Relaxed structures from a DFT study of an adlayer of acac on Mo(111)

They can include metastable forms and reference structures, such as a clean host or a free molecule. Learned potentials proposed many of the starting structures, and made any amorphous part.

A slab (C20H28Mo84O8), relaxed in rev-vdW-DF2 with the first 42 atoms held:
140
Lattice="11.7814 0 0 -5.8907 10.203 0 0 0 30" pbc="T T F"
Mo 9.257 0.486 6
Mo 1.683 1.943 6
Mo 5.891 3.401 6
Mo -1.683 4.859 6
Mo 2.525 6.316 6
Mo 6.732 7.774 6
Mo -0.841 9.231 6
Mo 6.732 0.972 6.909
Mo -0.841 2.429 6.909
Mo 3.366 3.887 6.909
Mo 7.574 5.344 6.909
Mo 0 6.802 6.909
Mo 4.208 8.26 6.909
Mo -3.366 9.717 6.909
Mo 0 0 7.818
Mo 4.208 1.458 7.818
Mo 8.415 2.915 7.818
Mo 0.842 4.373 7.818
Mo 5.049 5.83 7.818
Mo -2.525 7.288 7.818
Mo 1.683 8.745 7.818
Mo 9.257 0.486 8.727
Mo 1.683 1.943 8.727
Mo 5.891 3.401 8.727
Mo -1.683 4.859 8.727
Mo 2.525 6.316 8.727
Mo 6.732 7.774 8.727
Mo -0.841 9.231 8.727
Mo 6.732 0.972 9.636
Mo -0.841 2.429 9.636
Mo 3.366 3.887 9.636
Mo 7.574 5.344 9.636
Mo 0 6.802 9.636
Mo 4.208 8.26 9.636
Mo -3.366 9.717 9.636
Mo 0 0 10.545
Mo 4.208 1.458 10.545
Mo 8.415 2.915 10.545
Mo 0.842 4.373 10.545
Mo 5.049 5.83 10.545
Mo -2.525 7.288 10.545
Mo 1.683 8.745 10.545
Mo 9.257 0.49 11.473
Mo 1.687 1.946 11.459
Mo 5.904 3.396 11.472
Mo -1.679 4.856 11.47
Mo 2.516 6.325 11.463
Mo 6.727 7.768 11.458
Mo -0.834 9.233 11.469
Mo 3.384 3.879 12.343
Mo -3.352 9.7 12.335
Mo 6.733 0.976 12.367
Mo -0.847 2.442 12.386
Mo 7.593 5.332 12.354
Mo -0.015 6.805 12.366
Mo 4.206 8.249 12.378
Mo 4.23 1.453 13.313
Mo 8.434 2.919 13.337
Mo 0.837 4.373 13.3
Mo 5.047 5.819 13.296
Mo -2.527 7.283 13.304
Mo 1.67 8.752 13.325
Mo -5.887 10.198 13.29
Mo 1.699 1.937 14.126
Mo 2.502 6.329 14.145
Mo 6.721 7.736 14.148
Mo 9.246 0.511 14.174
Mo 5.904 3.4 14.193
Mo -1.695 4.875 14.215
Mo -0.859 9.188 14.189
Mo 3.373 3.868 15.038
Mo -3.371 9.698 15.042
Mo 6.749 0.979 15.117
Mo -0.801 2.446 15.114
Mo 7.575 5.34 15.076
Mo -0.023 6.805 15.107
Mo 4.221 8.233 15.083
Mo 0.074 0.007 15.761
Mo 4.071 1.385 15.829
Mo 0.915 4.461 15.811
Mo 8.459 2.841 15.931
Mo 4.991 5.792 15.852
Mo -2.605 7.201 15.924
Mo 1.742 8.744 15.855
O 6.685 0.101 17.005
O 0.065 1.667 17.048
O 2.647 4.277 16.962
O 6.759 5.257 17.028
O -4.116 9.578 16.963
O 0.433 6.084 17.104
O 3.476 9.113 17.075
C 2.79 0.272 17.421
C 7.478 6.369 17.429
C 7.378 1.238 17.481
C 3.439 5.319 17.544
H 5.752 7.677 17.573
O 9.083 3.805 17.736
H 5.503 2.239 17.816
C 1.341 6.807 17.849
H -1.755 8.842 17.795
C 1.029 2.06 17.903
C 2.272 1.495 18.022
C -2.969 6.177 17.99
C 2.664 6.473 17.98
C 3.606 10.083 17.992
C 8.668 0.969 18.102
H 0.039 3.935 18.25
C 6.595 7.317 18.194
H 0.01 8.454 18.32
C -2.17 9.709 18.338
C 6.452 2.059 18.355
H 4.888 3.955 18.44
C -2.53 4.88 18.388
H 5.697 9.785 18.509
H 6.879 3.041 18.596
H 3.226 7.144 18.634
H -4.642 8.189 18.561
H 4.571 0.114 18.672
C 4.179 4.725 18.748
H -2.704 6.954 18.717
H 2.92 1.961 18.77
C 0.59 3.159 18.809
C 0.708 7.775 18.815
H 8.955 1.69 18.869
C 4.712 9.882 18.988
H 6.186 6.763 19.057
H -2.71 9.346 19.235
H 6.227 1.526 19.3
H 1.433 3.627 19.332
H 4.735 5.5 19.289
H 1.474 8.382 19.318
H 3.458 4.28 19.46
H -0.112 2.752 19.553
H 0.146 7.217 19.586
H 4.54 8.956 19.562
H 10.649 0.52 19.692
C -1.95 4.784 19.783
H -0.971 5.285 19.841
H -1.839 3.739 20.087
H -2.62 5.296 20.492

A slab (C25H35Mo84O10), relaxed in rev-vdW-DF2 with the first 42 atoms held:
154
Lattice="11.7814 0 0 -5.8907 10.203 0 0 0 30" pbc="T T F"
Mo 9.257 0.486 6
Mo 1.683 1.943 6
Mo 5.891 3.401 6
Mo -1.683 4.859 6
Mo 2.525 6.316 6
Mo 6.732 7.774 6
Mo -0.841 9.231 6
Mo 6.732 0.972 6.909
Mo -0.841 2.429 6.909
Mo 3.366 3.887 6.909
Mo 7.574 5.344 6.909
Mo 0 6.802 6.909
Mo 4.208 8.26 6.909
Mo -3.366 9.717 6.909
Mo 0 0 7.818
Mo 4.208 1.458 7.818
Mo 8.415 2.915 7.818
Mo 0.842 4.373 7.818
Mo 5.049 5.83 7.818
Mo -2.525 7.288 7.818
Mo 1.683 8.745 7.818
Mo 9.257 0.486 8.727
Mo 1.683 1.943 8.727
Mo 5.891 3.401 8.727
Mo -1.683 4.859 8.727
Mo 2.525 6.316 8.727
Mo 6.732 7.774 8.727
Mo -0.841 9.231 8.727
Mo 6.732 0.972 9.636
Mo -0.841 2.429 9.636
Mo 3.366 3.887 9.636
Mo 7.574 5.344 9.636
Mo 0 6.802 9.636
Mo 4.208 8.26 9.636
Mo -3.366 9.717 9.636
Mo 0 0 10.545
Mo 4.208 1.458 10.545
Mo 8.415 2.915 10.545
Mo 0.842 4.373 10.545
Mo 5.049 5.83 10.545
Mo -2.525 7.288 10.545
Mo 1.683 8.745 10.545
Mo 9.26 0.493 11.463
Mo 1.685 1.942 11.476
Mo 5.89 3.397 11.473
Mo -1.688 4.86 11.47
Mo 2.527 6.304 11.463
Mo 6.737 7.78 11.471
Mo -0.839 9.23 11.462
Mo 6.749 0.975 12.344
Mo 7.564 5.336 12.343
Mo -0.843 2.411 12.358
Mo 3.371 3.882 12.388
Mo 0.007 6.792 12.369
Mo 4.2 8.255 12.369
Mo -3.353 9.722 12.361
Mo 4.234 1.439 13.306
Mo 8.407 2.924 13.326
Mo 0.831 4.354 13.296
Mo 5.063 5.846 13.274
Mo -2.543 7.296 13.301
Mo 1.686 8.742 13.263
Mo 5.888 10.198 13.294
Mo -1.705 4.851 14.132
Mo -0.835 9.247 14.149
Mo 9.208 0.492 14.2
Mo 1.667 1.991 14.188
Mo 5.873 3.387 14.179
Mo 2.541 6.322 14.177
Mo 6.749 7.741 14.169
Mo 3.402 3.894 15.021
Mo 0.007 6.778 15.011
Mo 6.802 0.984 15.07
Mo -0.876 2.414 15.076
Mo 7.535 5.33 15.082
Mo 4.173 8.239 15.094
Mo -3.349 9.791 15.056
Mo 5.852 10.193 15.76
Mo 5.009 5.78 15.876
Mo -2.419 7.29 15.866
Mo 1.671 8.634 15.857
Mo 4.265 1.309 15.979
Mo 0.866 4.503 15.969
Mo 8.394 2.929 16.058
O -1.498 3.11 16.908
O 6.157 0.797 17.012
O -4.226 9.784 16.999
O 7.895 4.733 17.064
H 0.814 2.069 17.215
H 4.769 3.061 17.165
O 4.856 8.878 17.16
C 2.462 0.674 17.307
C 6.706 2.032 17.404
C -0.854 4.254 17.469
C -1.643 5.52 17.529
C -3.029 5.683 17.561
O -1.721 8.321 17.597
H 2.362 2.794 17.676
O 1.783 5.121 17.743
C 1.739 1.899 17.79
O 1.772 8.174 17.785
C 5.632 2.971 17.881
O 4.788 5.974 17.889
H 6.02 3.983 17.989
H 7.427 7.389 17.963
C 3.651 0.407 18.079
H 8.467 1.022 18.123
H -1.106 6.267 18.12
C 7.927 1.972 18.187
C -1.734 9.318 18.378
H 10.925 0.876 18.458
C -3.743 6.633 18.489
C 5.019 8.918 18.45
H 3.873 1.155 18.845
H 1.492 1.792 18.857
H 5.248 2.642 18.863
C 11.303 0.027 19.049
C -0.662 3.921 18.955
C 1.989 5.357 18.978
H 0.617 0.071 19.081
H -0.136 2.972 19.103
H 7.377 5.998 19.087
C 4.932 6.477 19.066
C 1.795 7.901 19.05
H -3.045 7.141 19.159
C 4.959 7.845 19.329
H 3.274 3.694 19.446
H -1.657 3.841 19.414
C 8.043 2.698 19.451
H -0.145 4.725 19.491
H 1.315 9.932 19.537
C 1.861 6.627 19.6
O 7.48 3.772 19.716
C -1.282 9.079 19.797
C 2.414 4.217 19.883
H -0.624 8.204 19.863
H 1.608 3.485 19.996
H 5.144 4.526 20.011
C 1.875 9.091 19.963
H 2.926 9.405 20.04
H 10.955 0.101 20.087
H 9.652 1.434 20.249
H -0.798 9.964 20.232
C 5.172 5.586 20.26
H 5.097 8.106 20.381
H -2.183 8.875 20.404
C 8.815 2.046 20.588
H 6.165 5.789 20.687
H 1.953 6.613 20.687
H 2.688 4.576 20.88
H 4.434 5.818 21.041
H 1.514 8.865 20.976
H 8.12 1.397 21.147
H 9.169 2.827 21.274

A slab (C25H35Mo84O10), relaxed in rev-vdW-DF2 with the first 42 atoms held:
154
Lattice="11.7814 0 0 -5.8907 10.203 0 0 0 30" pbc="T T F"
Mo 9.257 0.486 6
Mo 1.683 1.943 6
Mo 5.891 3.401 6
Mo -1.683 4.859 6
Mo 2.525 6.316 6
Mo 6.732 7.774 6
Mo -0.841 9.231 6
Mo 6.732 0.972 6.909
Mo -0.841 2.429 6.909
Mo 3.366 3.887 6.909
Mo 7.574 5.344 6.909
Mo 0 6.802 6.909
Mo 4.208 8.26 6.909
Mo -3.366 9.717 6.909
Mo 0 0 7.818
Mo 4.208 1.458 7.818
Mo 8.415 2.915 7.818
Mo 0.842 4.373 7.818
Mo 5.049 5.83 7.818
Mo -2.525 7.288 7.818
Mo 1.683 8.745 7.818
Mo 9.257 0.486 8.727
Mo 1.683 1.943 8.727
Mo 5.891 3.401 8.727
Mo -1.683 4.859 8.727
Mo 2.525 6.316 8.727
Mo 6.732 7.774 8.727
Mo -0.841 9.231 8.727
Mo 6.732 0.972 9.636
Mo -0.841 2.429 9.636
Mo 3.366 3.887 9.636
Mo 7.574 5.344 9.636
Mo 0 6.802 9.636
Mo 4.208 8.26 9.636
Mo -3.366 9.717 9.636
Mo 0 0 10.545
Mo 4.208 1.458 10.545
Mo 8.415 2.915 10.545
Mo 0.842 4.373 10.545
Mo 5.049 5.83 10.545
Mo -2.525 7.288 10.545
Mo 1.683 8.745 10.545
Mo 9.252 0.48 11.465
Mo 1.691 1.932 11.46
Mo 5.895 3.402 11.476
Mo -1.696 4.86 11.46
Mo 2.531 6.318 11.463
Mo 6.735 7.775 11.465
Mo -0.842 9.231 11.478
Mo -0.828 2.416 12.335
Mo 3.36 3.891 12.345
Mo 6.74 0.96 12.388
Mo 7.576 5.353 12.368
Mo 0.018 6.793 12.362
Mo 4.215 8.246 12.354
Mo -3.362 9.718 12.372
Mo 4.208 1.464 13.313
Mo 8.411 2.911 13.316
Mo 0.829 4.359 13.25
Mo 5.047 5.833 13.312
Mo -2.525 7.284 13.322
Mo 1.679 8.714 13.325
Mo -5.884 10.194 13.296
Mo 9.258 0.455 14.153
Mo 1.669 1.927 14.194
Mo 5.877 3.429 14.171
Mo -1.675 4.835 14.154
Mo 2.529 6.289 14.19
Mo 6.715 7.768 14.179
Mo -0.843 9.227 14.189
Mo -0.857 2.421 15.049
Mo 3.308 3.904 15.044
Mo 6.768 0.937 15.087
Mo 7.566 5.342 15.102
Mo -0.023 6.735 15.098
Mo 4.192 8.271 15.108
Mo -3.338 9.721 15.12
Mo -0.011 0.032 15.81
Mo 4.279 1.587 15.827
Mo 8.459 2.883 15.812
Mo -2.54 7.35 15.827
Mo 0.828 4.346 15.86
Mo 5.098 5.901 15.878
Mo 1.644 8.594 15.886
O 10.156 2.352 16.989
O -0.892 6.861 16.978
O 3.653 3.187 17.067
O 3.417 8.54 17.134
O 5.87 1.469 17.2
O 7.961 4.506 17.153
O -3.133 8.912 17.24
H -0.815 9.349 17.302
C 10.844 1.145 17.444
H 0.914 9.659 17.37
O 5.943 6.606 17.581
C 0.234 7.492 17.577
H 1.007 2.173 17.718
O 0.675 4.606 17.782
H 3.232 5.702 17.802
C 0.086 8.958 17.779
H 2.816 1.108 18.025
C 4.283 3.81 18.046
C 0.269 1.579 18.273
C 6.063 2.105 18.337
C 3.555 9.291 18.253
C 10.044 0.296 18.362
C 8.202 4.793 18.409
C -2.775 9.284 18.473
H -1.519 4.355 18.556
C 3.655 5.044 18.583
H 0.772 0.69 18.68
H 7.947 1.142 18.741
C 5.357 3.236 18.713
C 6.503 6.635 18.733
C 3.105 0.411 18.818
C 0.615 6.735 18.771
H 0.11 9.252 18.839
C 0.672 5.384 18.869
H -2.197 7.254 18.852
H 9.25 3.003 19.003
H -0.059 2.185 19.138
C 9.332 4.091 19.081
C 7.51 5.751 19.14
H 2.824 4.715 19.215
H 4.356 5.597 19.212
H 6.009 8.667 19.216
C 7.074 1.542 19.276
H 10.062 0.66 19.404
H 2.953 7.593 19.439
C -2.364 8.182 19.404
C 2.955 8.687 19.497
H 5.669 3.723 19.636
H 1.914 9.004 19.629
H 0.708 7.288 19.707
C 6.036 7.681 19.704
H 6.617 0.708 19.839
H -1.443 8.437 19.939
H 7.392 2.289 20.013
H 5.011 7.462 20.031
C 3.229 1.044 20.115
H -2.383 4.387 20.135
O 2.983 2.259 20.229
H 1.425 3.812 20.169
C 0.751 4.68 20.199
H 7.852 5.874 20.166
H -3.132 8.004 20.166
H 3.504 9.016 20.389
H -0.238 4.301 20.501
H 6.669 7.723 20.599
H 1.09 5.377 20.98
H -1.266 10.037 21.284
C 3.627 0.291 21.376
H -2.969 9.684 21.611
H 3.637 1.01 22.203

A slab (C25H35Mo84O10), relaxed in rev-vdW-DF2 with the first 42 atoms held:
154
Lattice="11.7814 0 0 -5.8907 10.203 0 0 0 30" pbc="T T F"
Mo 9.257 0.486 6
Mo 1.683 1.943 6
Mo 5.891 3.401 6
Mo -1.683 4.859 6
Mo 2.525 6.316 6
Mo 6.732 7.774 6
Mo -0.841 9.231 6
Mo 6.732 0.972 6.909
Mo -0.841 2.429 6.909
Mo 3.366 3.887 6.909
Mo 7.574 5.344 6.909
Mo 0 6.802 6.909
Mo 4.208 8.26 6.909
Mo -3.366 9.717 6.909
Mo 0 0 7.818
Mo 4.208 1.458 7.818
Mo 8.415 2.915 7.818
Mo 0.842 4.373 7.818
Mo 5.049 5.83 7.818
Mo -2.525 7.288 7.818
Mo 1.683 8.745 7.818
Mo 9.257 0.486 8.727
Mo 1.683 1.943 8.727
Mo 5.891 3.401 8.727
Mo -1.683 4.859 8.727
Mo 2.525 6.316 8.727
Mo 6.732 7.774 8.727
Mo -0.841 9.231 8.727
Mo 6.732 0.972 9.636
Mo -0.841 2.429 9.636
Mo 3.366 3.887 9.636
Mo 7.574 5.344 9.636
Mo 0 6.802 9.636
Mo 4.208 8.26 9.636
Mo -3.366 9.717 9.636
Mo 0 0 10.545
Mo 4.208 1.458 10.545
Mo 8.415 2.915 10.545
Mo 0.842 4.373 10.545
Mo 5.049 5.83 10.545
Mo -2.525 7.288 10.545
Mo 1.683 8.745 10.545
Mo 9.261 0.49 11.466
Mo 1.689 1.933 11.478
Mo 5.887 3.397 11.466
Mo -1.686 4.857 11.465
Mo 2.528 6.309 11.464
Mo 6.731 7.782 11.471
Mo -0.839 9.232 11.467
Mo 6.742 0.962 12.349
Mo 7.566 5.35 12.341
Mo -0.83 2.412 12.383
Mo 3.363 3.878 12.386
Mo 0.002 6.796 12.373
Mo 4.196 8.246 12.367
Mo -3.346 9.716 12.367
Mo 4.223 1.435 13.335
Mo 8.409 2.915 13.293
Mo 0.837 4.351 13.278
Mo 5.049 5.84 13.298
Mo -2.532 7.293 13.291
Mo 1.692 8.743 13.266
Mo 5.886 10.197 13.308
Mo 5.864 3.393 14.139
Mo 9.225 0.469 14.195
Mo 1.674 1.952 14.197
Mo -1.691 4.844 14.157
Mo 2.534 6.317 14.18
Mo 6.732 7.744 14.165
Mo -0.821 9.259 14.191
Mo 3.384 3.885 15.042
Mo 0.004 6.784 14.996
Mo 6.784 0.955 15.083
Mo -0.854 2.433 15.116
Mo 7.558 5.365 15.051
Mo 4.162 8.222 15.106
Mo -3.35 9.719 15.069
Mo 8.377 2.957 15.777
Mo 5.883 10.184 15.771
Mo 0.908 4.471 15.885
Mo 4.972 5.765 15.908
Mo -2.454 7.213 15.869
Mo 1.672 8.605 15.883
Mo 4.294 1.367 16.011
O 7.526 4.565 16.954
O -4.18 9.728 17.023
O 6.241 1.448 17.088
O 4.851 8.851 17.099
O 9.925 2.921 17.17
C 2.6 0.552 17.312
H 1.024 2.025 17.279
C 8.361 5.635 17.409
O -1.826 8.065 17.645
H 2.596 2.688 17.725
H 4.619 3.143 17.743
C 1.951 1.805 17.835
O 1.431 4.932 17.814
H 6.776 7.082 17.787
O 1.506 8.138 17.81
O 4.505 6.016 17.944
C 3.779 0.2 18.097
C -1.663 3.899 18.085
C -2.211 5.151 18.073
C 6.422 2.1 18.233
H 10.466 0.924 18.26
C 7.547 6.526 18.335
C 4.811 8.997 18.395
C -1.767 9.07 18.427
C 5.359 3.08 18.563
H 5.808 4.07 18.67
H 8.212 1.103 18.771
H -1.831 5.818 18.85
H -3.601 7.257 18.845
C 10.964 0.173 18.895
H 0.265 0.357 18.856
H 4.005 0.907 18.9
H 1.74 1.682 18.913
H -0.049 2.841 19.015
C 1.644 5.248 19.042
C 7.482 1.854 19.073
H 7.085 5.883 19.101
C 4.599 6.585 19.092
C 1.503 7.822 19.064
C -0.917 3.446 19.291
C 4.647 7.972 19.304
H 4.872 2.833 19.518
H 3.006 3.696 19.599
C 1.533 6.534 19.602
H 0.934 9.792 19.699
H 10.652 0.296 19.939
H -1.58 2.809 19.895
H -0.615 4.297 19.912
C -1.507 8.753 19.88
C 2.101 4.166 19.998
H -0.854 7.879 19.994
C 1.58 8.971 20.026
H 2.608 9.357 20.025
H 1.36 3.373 20.121
H 4.63 4.721 20.25
H -2.484 8.497 20.331
C 7.574 2.452 20.394
C 4.771 5.79 20.367
H 4.687 8.276 20.352
H -1.112 9.611 20.438
H 1.619 6.537 20.69
O 6.91 3.432 20.77
H 5.792 5.935 20.753
H 9.199 1.079 21.007
H 2.329 4.578 20.986
H 4.082 6.174 21.133
H 1.324 8.673 21.051
C 8.471 1.782 21.428
H 8.985 2.551 22.019
H 7.82 1.22 22.119

A slab (C25H35Mo84O10), relaxed in rev-vdW-DF2 with the first 42 atoms held:
154
Lattice="11.7814 0 0 -5.8907 10.203 0 0 0 30" pbc="T T F"
Mo 9.257 0.486 6
Mo 1.683 1.943 6
Mo 5.891 3.401 6
Mo -1.683 4.859 6
Mo 2.525 6.316 6
Mo 6.732 7.774 6
Mo -0.841 9.231 6
Mo 6.732 0.972 6.909
Mo -0.841 2.429 6.909
Mo 3.366 3.887 6.909
Mo 7.574 5.344 6.909
Mo 0 6.802 6.909
Mo 4.208 8.26 6.909
Mo -3.366 9.717 6.909
Mo 0 0 7.818
Mo 4.208 1.458 7.818
Mo 8.415 2.915 7.818
Mo 0.842 4.373 7.818
Mo 5.049 5.83 7.818
Mo -2.525 7.288 7.818
Mo 1.683 8.745 7.818
Mo 9.257 0.486 8.727
Mo 1.683 1.943 8.727
Mo 5.891 3.401 8.727
Mo -1.683 4.859 8.727
Mo 2.525 6.316 8.727
Mo 6.732 7.774 8.727
Mo -0.841 9.231 8.727
Mo 6.732 0.972 9.636
Mo -0.841 2.429 9.636
Mo 3.366 3.887 9.636
Mo 7.574 5.344 9.636
Mo 0 6.802 9.636
Mo 4.208 8.26 9.636
Mo -3.366 9.717 9.636
Mo 0 0 10.545
Mo 4.208 1.458 10.545
Mo 8.415 2.915 10.545
Mo 0.842 4.373 10.545
Mo 5.049 5.83 10.545
Mo -2.525 7.288 10.545
Mo 1.683 8.745 10.545
Mo 9.267 0.494 11.472
Mo 1.677 1.935 11.472
Mo 5.892 3.402 11.469
Mo -1.692 4.855 11.474
Mo 2.53 6.313 11.464
Mo 6.736 7.782 11.476
Mo -0.841 9.23 11.457
Mo 6.753 0.973 12.347
Mo 7.576 5.344 12.338
Mo -0.85 2.409 12.39
Mo 3.364 3.883 12.378
Mo 0.007 6.786 12.363
Mo 4.203 8.259 12.375
Mo -3.36 9.716 12.37
Mo 4.224 1.441 13.285
Mo 8.409 2.919 13.337
Mo 0.822 4.352 13.274
Mo 5.069 5.854 13.291
Mo -2.533 7.295 13.305
Mo 1.695 8.752 13.257
Mo 5.885 10.199 13.328
Mo 5.89 3.403 14.13
Mo -0.837 9.231 14.117
Mo 9.206 0.497 14.223
Mo 1.639 1.967 14.187
Mo -1.698 4.846 14.165
Mo 2.552 6.327 14.171
Mo 6.747 7.74 14.173
Mo 3.361 3.893 14.993
Mo 0.021 6.78 14.986
Mo 6.758 0.978 15.079
Mo 7.596 5.351 15.072
Mo 4.171 8.232 15.11
Mo -3.339 9.745 15.126
Mo -0.878 2.428 15.159
Mo 11.757 0.013 15.802
Mo 4.178 1.319 15.81
Mo 1.65 8.637 15.835
Mo 0.956 4.485 15.885
Mo 4.997 5.773 15.878
Mo -2.355 7.263 15.949
Mo 8.267 2.891 16.075
O 5.985 0.711 16.996
O -1.655 3.16 17.034
O 7.495 4.657 17.004
O -4.212 9.696 17.012
H 4.647 3.055 17.095
O 4.808 8.882 17.135
H 1.182 1.976 17.204
C 6.513 1.942 17.408
C 8.339 5.709 17.41
C 2.686 0.44 17.455
H 6.692 7.083 17.609
O -1.682 8.053 17.646
O 1.615 7.976 17.716
H 2.701 2.603 17.836
O 1.566 4.917 17.803
C 2.027 1.739 17.874
C 5.409 2.84 17.891
O 4.517 5.972 17.88
C -1.542 4.088 18.011
C -2.222 5.27 18.074
H 8.255 0.946 18.154
C 7.745 1.914 18.178
H 5.789 3.821 18.177
C 7.521 6.698 18.215
H 10.705 0.893 18.417
C 4.847 8.942 18.438
H -3.701 7.57 18.557
C -2.433 10.094 18.577
C -1.856 8.861 18.674
H 4.912 2.363 18.755
H 1.664 1.658 18.915
H 0.113 3.05 18.858
H -1.918 5.909 18.903
H 0.44 0.137 18.98
C 11.125 0.064 19.012
C 1.775 5.229 19.034
C 4.665 6.497 19.044
C 1.561 7.77 18.982
H 7.139 6.155 19.09
C -0.767 3.608 19.184
C 4.691 7.875 19.308
H 0.782 9.71 19.428
H 3.486 0.502 19.487
C 7.82 2.634 19.46
H 3.165 3.7 19.61
C 1.632 6.514 19.591
O 7.359 3.76 19.685
H -1.392 2.919 19.77
H -0.481 4.439 19.841
C 1.523 9.004 19.832
H 2.506 9.488 19.765
C 2.236 4.146 19.987
H 4.986 4.562 19.992
H -0.677 7.589 19.979
C -1.525 8.283 20.029
H 10.824 0.159 20.063
H 1.512 3.333 20.081
C 4.942 5.622 20.244
H 9.147 1.139 20.408
H -2.392 7.708 20.4
H 4.783 8.133 20.365
C 8.389 1.885 20.661
H 5.914 5.891 20.681
H 1.7 6.55 20.679
H -1.317 9.074 20.763
H 1.311 8.787 20.887
H 2.424 4.553 20.986
H 4.184 5.799 21.02
H 7.551 1.353 21.143
H 8.785 2.61 21.385

A slab (C30H42Mo84O12), relaxed in rev-vdW-DF2 with the first 42 atoms held:
168
Lattice="11.7814 0 0 -5.8907 10.203 0 0 0 30" pbc="T T F"
Mo 9.257 0.486 6
Mo 1.683 1.943 6
Mo 5.891 3.401 6
Mo -1.683 4.859 6
Mo 2.525 6.316 6
Mo 6.732 7.774 6
Mo -0.841 9.231 6
Mo 6.732 0.972 6.909
Mo -0.841 2.429 6.909
Mo 3.366 3.887 6.909
Mo 7.574 5.344 6.909
Mo 0 6.802 6.909
Mo 4.208 8.26 6.909
Mo -3.366 9.717 6.909
Mo 0 0 7.818
Mo 4.208 1.458 7.818
Mo 8.415 2.915 7.818
Mo 0.842 4.373 7.818
Mo 5.049 5.83 7.818
Mo -2.525 7.288 7.818
Mo 1.683 8.745 7.818
Mo 9.257 0.486 8.727
Mo 1.683 1.943 8.727
Mo 5.891 3.401 8.727
Mo -1.683 4.859 8.727
Mo 2.525 6.316 8.727
Mo 6.732 7.774 8.727
Mo -0.841 9.231 8.727
Mo 6.732 0.972 9.636
Mo -0.841 2.429 9.636
Mo 3.366 3.887 9.636
Mo 7.574 5.344 9.636
Mo 0 6.802 9.636
Mo 4.208 8.26 9.636
Mo -3.366 9.717 9.636
Mo 0 0 10.545
Mo 4.208 1.458 10.545
Mo 8.415 2.915 10.545
Mo 0.842 4.373 10.545
Mo 5.049 5.83 10.545
Mo -2.525 7.288 10.545
Mo 1.683 8.745 10.545
Mo 9.26 0.494 11.459
Mo 1.686 1.959 11.487
Mo 5.878 3.413 11.468
Mo -1.676 4.852 11.478
Mo 2.509 6.309 11.477
Mo 6.735 7.764 11.457
Mo -0.84 9.226 11.457
Mo 4.212 8.25 12.345
Mo -3.366 9.726 12.329
Mo 6.721 0.986 12.353
Mo -0.825 2.436 12.402
Mo 3.349 3.895 12.389
Mo 7.574 5.348 12.38
Mo 0.011 6.77 12.385
Mo 4.209 1.48 13.305
Mo 8.402 2.919 13.271
Mo 5.024 5.824 13.306
Mo -2.517 7.26 13.309
Mo 1.69 8.755 13.28
Mo 5.898 10.189 13.28
Mo 0.853 4.381 13.382
Mo 9.281 0.521 14.134
Mo 5.867 3.428 14.143
Mo 6.733 7.766 14.124
Mo -0.833 9.188 14.112
Mo 1.664 1.962 14.222
Mo -1.66 4.847 14.212
Mo 2.52 6.279 14.188
Mo 4.191 8.266 15.041
Mo -3.343 9.686 15.005
Mo 6.725 0.97 15.056
Mo -0.846 2.397 15.054
Mo 7.531 5.383 15.081
Mo 0.007 6.806 15.121
Mo 3.323 3.894 15.259
Mo 4.224 1.226 15.825
Mo 8.293 3.021 15.795
Mo 1.753 8.812 15.753
Mo 5.891 10.164 15.807
Mo 5.078 5.968 15.879
Mo -2.487 7.229 15.937
Mo 0.753 4.442 16.077
O 7.407 0.306 16.944
O -3.419 8.822 16.9
O 3.904 2.744 17.094
O -0.703 7.769 17.058
H 9.689 2.849 17.213
O 7.081 4.176 17.168
O 3.342 8.377 17.179
C -2.779 9.998 17.311
H 9.973 1.106 17.385
C 7.807 1.582 17.369
C 2.945 3.662 17.442
C 3.622 5.013 17.355
O 1.524 5.996 17.499
O 5.837 6.879 17.63
H 1.406 1.086 17.704
C 9.252 1.874 17.698
O -2.865 6.2 17.717
C -0.577 8.833 17.825
C 5.429 9.262 17.82
C -1.416 9.932 17.8
H 4.572 4.935 17.895
O -0.273 3.9 18.002
C 2.703 5.939 17.951
C 4.002 9.127 18.011
C 2.215 0.546 18.226
C 6.617 3.498 18.241
C 6.871 2.175 18.331
C 5.903 7.944 18.297
H 4.718 0.494 18.54
H 1.405 8.37 18.469
H 5.775 10.021 18.528
H 9.42 2.144 18.75
H -0.442 6.348 18.734
H 2.801 1.259 18.795
H 1.492 2.672 18.782
C 2.305 3.389 18.791
C 0.476 8.777 18.872
C -2.905 6.282 19.023
H -4.129 10.07 18.955
H -3.115 8.408 19.087
H 2.458 10.185 19.116
H 6.536 1.616 19.211
H 8.564 4.209 19.216
C -0.343 4.274 19.245
H 1.917 4.297 19.238
H 5.877 5.273 19.236
C 3.069 6.491 19.291
H 4.074 6.905 19.269
C 3.415 9.691 19.271
H 0.642 9.769 19.296
C 5.895 4.191 19.369
H 3.102 3.022 19.463
H 4.873 3.802 19.47
C -0.195 5.725 19.591
H 10.027 0.186 19.706
O -0.023 1.277 19.677
H 2.352 7.214 19.674
C -2.705 7.608 19.698
H 0.164 8.114 19.693
C 8.685 5.133 19.773
H -1.639 7.802 19.836
C 6.186 7.88 19.779
H 0.85 5.906 19.866
H 3.118 5.649 20.003
H 3.252 8.892 20.01
H 6.676 6.947 20.071
H -5.016 8.745 20.118
H 6.401 3.981 20.317
H 5.232 7.957 20.328
C -0.447 3.477 20.401
H -0.789 5.976 20.476
C -0.265 2.094 20.6
H -3.125 7.603 20.707
H 8.281 2.857 21.052
C 8.698 5.022 21.213
H -0.575 4.061 21.312
C 8.333 3.661 21.802
C -0.34 1.555 22.019
O -2.789 5.933 22.011
H 10.534 0.935 22.121
H 0.521 0.895 22.203
H 7.357 3.744 22.309
H 9.066 3.396 22.575
H -0.371 2.341 22.784
